Relaxed crystal structures

Rb2SnOSe2 (C2/m), relaxed in r2SCAN+rVV10:
{"group": "C2/m", "cell": {"a": 15.214, "b": 6.785, "c": 10.133, "beta": 133.19}, "sites": [["Rb", "4i", 0.0547, 0, 0.279], ["Rb", "4i", 0.3332, 0, 0.2082], ["Sn", "4i", 0.3751, 0, 0.8151], ["O", "4g", 0, 0.2961, 0], ["Se", "4i", 0.1903, 0, 0.7597], ["Se", "4i", 0.3662, 0, 0.5637]]}

Rb2Pd3Se4 (Fddd), relaxed in r2SCAN+rVV10:
{"group": "Fddd", "origin": 2, "cell": {"a": 6.356, "b": 11.06, "c": 26.879}, "sites": [["Rb", "16g", 0.125, 0.125, 0.5502], ["Pd", "8a", 0.125, 0.125, 0.125], ["Pd", "16g", 0.125, 0.125, 0.8755], ["Se", "32h", 0.1284, 0.2913, 0.1862]]}

RbAgSe (P63/mmc), relaxed in r2SCAN+rVV10:
{"group": "P6_3/mmc", "cell": {"a": 4.542, "c": 9.678}, "sites": [["Rb", "2a", 0, 0, 0], ["Ag", "2c", "1/3", "2/3", 0.25], ["Se", "2d", "1/3", "2/3", 0.75]]}

Rb3AuO (Pm-3m), relaxed in r2SCAN+rVV10:
{"group": "Pm-3m", "cell": {"a": 5.45}, "sites": [["Au", "1a", 0, 0, 0], ["O", "1b", 0.5, 0.5, 0.5], ["Rb", "3c", 0, 0.5, 0.5]]}
